Relaxed structures: Pbcn FeAl3Si2(001) on Pm-3m BaSnO3(100)

1 cell of FeAl3Si2(001) on 2 of BaSnO3(100), with [010] along [011]; the film is strained by −3.0% and −3.0% in the plane and +1.7% along its normal. The learned potential PET-MAD placed the film on the substrate, for up to three pairs of terminations. DFT then relaxed up to 6 Å on each side of the interface, with the rest of the substrate held and the rest of the film rigid, and the same atoms of each slab alone.

The interface (18 Al, 10 Ba, 6 Fe, 30 O, 12 Si and 10 Sn atoms), relaxed in r2SCAN+rVV10:
86
Lattice="4.1233 4.1233 0 -4.1233 4.1233 0 0 0 48" pbc="T T F"
O 2.059 2.06 7.168
O 2.059 6.183 7.168
Ba -4.122 4.122 7.292
Ba 0.001 4.122 7.292
O 0 2.06 9.229
O -2.061 4.122 9.229
O 2.062 4.122 9.229
Sn -2.063 6.183 9.207
O 0 6.183 9.229
Sn 2.061 6.183 9.207
O -2.063 2.062 11.278
O 2.061 2.062 11.278
Ba -0.003 4.12 11.307
Ba 4.121 4.12 11.307
Sn -2.062 2.062 13.341
O 0 2.062 13.341
Sn 2.062 2.062 13.341
O -2.062 4.123 13.341
O 2.062 4.123 13.341
O 0 6.185 13.341
Ba 0 0 15.403
O -2.062 2.062 15.403
O 2.062 2.062 15.403
Ba 0 4.123 15.403
Sn -2.062 2.062 17.464
O 0 2.062 17.464
Sn 2.062 2.062 17.464
O -2.062 4.123 17.464
O 2.062 4.123 17.464
O 0 6.185 17.464
Ba 0 0 19.526
O -2.062 2.062 19.526
O 2.062 2.062 19.526
Ba 0 4.123 19.526
O -2.064 4.125 21.587
Sn -2.052 6.171 21.593
O 0.001 6.182 21.587
Sn 2.049 6.194 21.596
O 0.002 2.063 21.66
O 2.064 4.122 21.66
Ba 4.066 4.111 23.55
Ba -0.012 4.066 23.552
O -2.12 2.163 23.694
O -1.955 6.123 23.697
Sn -2.052 5.856 26.001
Sn 1.715 6.212 26.029
O -1.042 3.866 26.15
O -0.29 7.213 26.152
O -0.225 1.534 27.524
O 1.516 3.924 27.526
Al -0.283 3.421 27.719
Al 3.4 3.855 27.72
Al 0.397 1.518 29.274
Si -2.563 2.935 29.326
Al 1.501 4.538 29.278
Si -1.208 5.701 29.335
Fe -0.488 3.65 30.224
Fe 3.633 3.653 30.225
Si -1.244 1.589 31.123
Si 1.572 2.895 31.125
Al -2.557 4.491 31.329
Al 0.355 5.708 31.33
Al -0.529 3.576 32.616
Al 3.558 3.61 32.617
Al -1.483 1.496 33.935
Al 1.479 2.649 33.932
Si -2.648 4.253 34.088
Si 0.12 5.612 34.089
Fe -0.603 3.539 35.01
Fe 3.522 3.538 35.01
Si 0.122 1.49 35.933
Si 1.477 4.249 35.933
Al -2.646 2.647 36.084
Al -1.484 5.623 36.087
Al -0.558 3.575 37.382
Al 3.563 3.583 37.385
Al 0.439 1.541 38.65
Al 1.525 4.578 38.648
Si -2.577 2.954 38.845
Si -1.183 5.688 38.844
Fe -0.451 3.646 39.736
Fe 3.631 3.69 39.74
Si -1.221 1.611 40.562
Si 1.591 2.92 40.562
Al -2.525 4.486 40.833
Al 0.346 5.735 40.836

The strained slab of Pbcn FeAl3Si2(001) alone (18 Al, 6 Fe and 12 Si atoms), relaxed in r2SCAN+rVV10:
36
Lattice="4.1233 4.1233 0 -4.1233 4.1233 0 0 0 26.88" pbc="T T F"
Al -0.833 3.974 6.888
Al -0.153 7.432 6.887
Al 0.338 1.65 8.167
Al 1.635 4.476 8.168
Si -2.472 2.854 8.575
Si -1.282 5.789 8.567
Fe -0.484 3.704 9.419
Fe -0.433 7.777 9.418
Si -1.121 1.571 10.261
Si 1.558 3.015 10.259
Al -2.584 4.588 10.469
Al 0.447 5.677 10.468
Al -0.557 3.606 11.769
Al -0.533 7.703 11.77
Al -1.476 1.503 13.076
Al 1.486 2.655 13.073
Si -2.641 4.26 13.229
Si 0.127 5.618 13.229
Fe -0.596 3.545 14.15
Fe 3.529 3.545 14.151
Si 0.129 1.497 15.074
Si 1.484 4.255 15.074
Al -2.639 2.653 15.225
Al -1.477 5.629 15.227
Al -0.551 3.581 16.523
Al 3.57 3.589 16.526
Al 0.446 1.548 17.791
Al 1.531 4.584 17.789
Si -2.57 2.96 17.986
Si -1.176 5.694 17.985
Fe -0.444 3.653 18.877
Fe 3.637 3.696 18.881
Si -1.214 1.618 19.703
Si 1.598 2.926 19.703
Al -2.518 4.492 19.974
Al 0.353 5.742 19.977

The interface (18 Al, 10 Ba, 6 Fe, 30 O, 12 Si and 10 Sn atoms), relaxed in r2SCAN+rVV10:
86
Lattice="4.1233 4.1233 0 -4.1233 4.1233 0 0 0 48" pbc="T T F"
O 2.059 2.06 6.99
O 2.059 6.183 6.99
Ba -4.122 4.122 7.114
Ba 0.001 4.122 7.114
O 0 2.06 9.05
Sn -2.063 6.183 9.028
O 0 6.183 9.05
Sn 2.061 6.183 9.028
O -2.061 4.122 9.05
O 2.062 4.122 9.05
O -2.063 2.062 11.099
O 2.061 2.062 11.099
Ba -0.003 4.12 11.128
Ba 4.121 4.12 11.128
Sn -2.062 2.062 13.162
O 0 2.062 13.162
Sn 2.062 2.062 13.162
O -2.062 4.123 13.162
O 2.062 4.123 13.162
O 0 6.185 13.162
Ba 0 0 15.224
O -2.062 2.062 15.224
O 2.062 2.062 15.224
Ba 0 4.123 15.224
Sn -2.062 2.062 17.286
O 0 2.062 17.286
Sn 2.062 2.062 17.286
O -2.062 4.123 17.286
O 2.062 4.123 17.286
O 0 6.185 17.286
Ba 0 0 19.348
O -2.062 2.062 19.348
O 2.062 2.062 19.348
Ba 0 4.123 19.348
Sn -2.058 2.071 21.42
O -2.008 4.127 21.375
Sn -2.046 6.182 21.425
O 0.004 6.227 21.419
O 0.01 2.058 21.505
O 2.068 4.125 21.507
Ba 0.017 4.16 23.319
Ba -4.024 4.137 23.374
O -2.014 5.932 23.649
O 1.888 6.334 23.604
O 2.378 4.077 25.042
O -0.112 2.707 25.469
Sn 2.054 5.922 25.649
Sn 1.942 2.241 25.699
O -2.389 4.18 26.177
O -0.118 5.571 26.165
Al -0.604 3.868 26.753
Al -2.852 4.499 27.983
Al 0.15 5.976 28.061
Si 1.53 3.011 28.35
Si -1.382 1.696 28.365
Fe -0.58 3.764 29.101
Fe 3.486 3.805 29.214
Si -2.688 3.096 30.044
Si -1.327 5.789 30.03
Al 0.316 1.672 30.25
Al 1.384 4.714 30.248
Al -0.685 3.693 31.527
Al 3.413 3.715 31.539
Al -1.623 5.737 32.842
Al 1.338 6.89 32.839
Si -0.02 1.607 32.995
Si 1.335 4.371 32.995
Fe -0.742 3.656 33.917
Fe 3.38 3.656 33.916
Si -2.787 4.367 34.84
Si -0.019 5.731 34.84
Al 1.337 2.764 34.99
Al 2.498 5.741 34.993
Al -0.707 3.709 36.287
Al 3.433 3.698 36.303
Al -2.719 4.688 37.608
Al 0.316 5.779 37.575
Si -1.31 1.701 37.808
Si 1.409 3.079 37.785
Fe -0.616 3.798 38.603
Fe 3.526 3.776 38.654
Si -1.335 5.896 39.515
Si -2.733 3.033 39.553
Al 0.215 1.669 39.842
Al 1.498 4.578 39.829
Al -0.868 3.896 41.071

The strained slab of Pbcn FeAl3Si2(001) alone (18 Al, 6 Fe and 12 Si atoms), relaxed in r2SCAN+rVV10:
36
Lattice="4.1233 4.1233 0 -4.1233 4.1233 0 0 0 28" pbc="T T F"
Al -0.455 3.521 6.818
Al -2.696 4.617 8.101
Al 0.214 5.913 8.099
Si -1.371 1.693 8.39
Si 1.54 3.02 8.404
Fe -0.573 3.793 9.296
Fe 3.528 3.807 9.254
Si -2.663 3.093 10.109
Si -1.277 5.815 10.123
Al 0.304 1.69 10.304
Al 1.428 4.682 10.324
Al -0.652 3.693 11.624
Al 3.47 3.717 11.612
Al -2.751 2.772 12.921
Al -1.589 5.743 12.924
Si 0.014 1.612 13.078
Si 1.369 4.376 13.077
Fe -0.707 3.661 13.999
Fe 3.414 3.662 13.999
Si -2.752 4.372 14.922
Si 0.015 5.737 14.922
Al -1.591 1.623 15.076
Al 1.371 2.77 15.073
Al -0.673 3.714 16.37
Al 3.467 3.703 16.386
Al -2.685 4.694 17.69
Al 0.351 5.784 17.657
Si -1.276 1.706 17.89
Si 1.443 3.084 17.868
Fe -0.581 3.803 18.685
Fe 3.561 3.781 18.736
Si -2.699 3.038 19.635
Si -1.3 5.901 19.597
Al 0.25 1.675 19.925
Al 1.533 4.583 19.912
Al -0.834 3.901 21.153

The interface (18 Al, 10 Ba, 6 Fe, 30 O, 12 Si and 10 Sn atoms), relaxed in r2SCAN+rVV10:
86
Lattice="4.1233 4.1233 0 -4.1233 4.1233 0 0 0 48" pbc="T T F"
O 2.059 2.06 7.336
O 2.059 6.183 7.336
Ba -4.122 4.122 7.46
Ba 0.001 4.122 7.46
O 0 2.06 9.396
O -2.061 4.122 9.396
O 2.062 4.122 9.396
Sn -2.063 6.183 9.375
O 0 6.183 9.396
Sn 2.061 6.183 9.375
O -2.063 2.062 11.446
O 2.061 2.062 11.446
Ba -0.003 4.12 11.475
Ba 4.121 4.12 11.475
Sn -2.062 2.062 13.509
O 0 2.062 13.509
Sn 2.062 2.062 13.509
O -2.062 4.123 13.509
O 2.062 4.123 13.509
O 0 6.185 13.509
Ba 0 0 15.57
O -2.062 2.062 15.57
O 2.062 2.062 15.57
Ba 0 4.123 15.57
Sn -2.062 2.062 17.632
O 0 2.062 17.632
Sn 2.062 2.062 17.632
O -2.062 4.123 17.632
O 2.062 4.123 17.632
O 0 6.185 17.632
Ba 0 0 19.694
O -2.062 2.062 19.694
O 2.062 2.062 19.694
Ba 0 4.123 19.694
O 0 2.032 21.824
Sn -2.064 2.065 21.761
O -2.02 4.124 21.788
O 2.031 4.124 21.824
Sn -2.059 6.183 21.761
O 0 6.227 21.788
Ba -4.111 4.128 23.741
Ba 0.004 4.136 23.742
O -2.031 6.127 23.913
O 2.002 6.216 23.913
O -0.015 2.567 25.877
O 2.564 4.109 25.876
Sn 2.037 2.059 25.963
O -2.558 4.11 26.033
O -0.015 5.688 26.036
Sn 2.057 6.162 25.963
Al -0.009 2.889 27.704
Al 2.89 4.117 27.703
Si -2.8 4.118 27.838
Si -0.007 5.453 27.84
Fe -2.061 6.157 28.666
Fe 2.031 6.188 28.666
Si -0.034 1.301 29.613
Si 1.298 4.092 29.608
Al -1.181 4.087 29.767
Al -0.04 7.07 29.77
Al 1.994 2.004 31.078
Al 2.002 6.121 31.077
Al -0.098 1.069 32.39
Al 1.068 4.028 32.393
Si -1.457 4.023 32.544
Si -0.102 6.788 32.544
Fe 1.944 1.95 33.466
Fe 1.943 6.073 33.465
Si -0.1 2.66 34.389
Si 2.667 4.025 34.388
Al -3.062 4.034 34.542
Al -0.1 5.181 34.539
Al 1.971 2.003 35.842
Al 1.997 6.097 35.839
Al -0.063 3.027 37.108
Al 3.017 4.065 37.111
Si -2.706 4.097 37.332
Si -0.03 5.544 37.336
Fe -2.014 2.068 38.194
Fe 2.062 2.114 38.194
Si 0.05 1.297 38.984
Si 1.292 4.18 38.993
Al -1.248 4.168 39.435
Al 0.047 7.002 39.434
Al 1.675 2.359 40.702
Al 2.378 5.794 40.713

The strained slab of Pbcn FeAl3Si2(001) alone (18 Al, 6 Fe and 12 Si atoms), relaxed in r2SCAN+rVV10:
36
Lattice="4.1233 4.1233 0 -4.1233 4.1233 0 0 0 26.88" pbc="T T F"
Al 0.023 2.865 6.896
Al 2.857 4.154 6.896
Si -2.825 4.16 7.19
Si 0.029 5.43 7.191
Fe -2.074 2.103 8.007
Fe -2.029 6.181 8.007
Si -0.028 1.374 8.887
Si 1.365 4.104 8.887
Al -1.155 4.088 9.062
Al -0.044 7.1 9.063
Al 1.992 1.994 10.348
Al 1.986 6.124 10.348
Al -0.099 1.074 11.636
Al 1.069 4.033 11.639
Si -1.461 4.025 11.806
Si -0.105 6.789 11.805
Fe 1.941 1.951 12.727
Fe 1.939 6.074 12.727
Si 2.664 4.026 13.65
Si -0.104 2.661 13.65
Al -3.065 4.035 13.804
Al -0.103 5.182 13.801
Al 1.967 2.004 15.103
Al 1.993 6.098 15.101
Al -0.066 3.028 16.37
Al 3.013 4.066 16.373
Si -2.709 4.099 16.594
Si -0.034 5.545 16.597
Fe -2.018 2.07 17.455
Fe 2.059 2.116 17.456
Si 0.047 1.298 18.246
Si 1.288 4.181 18.255
Al -1.251 4.17 18.697
Al 0.044 7.004 18.695
Al 1.672 2.36 19.963
Al 2.375 5.795 19.975
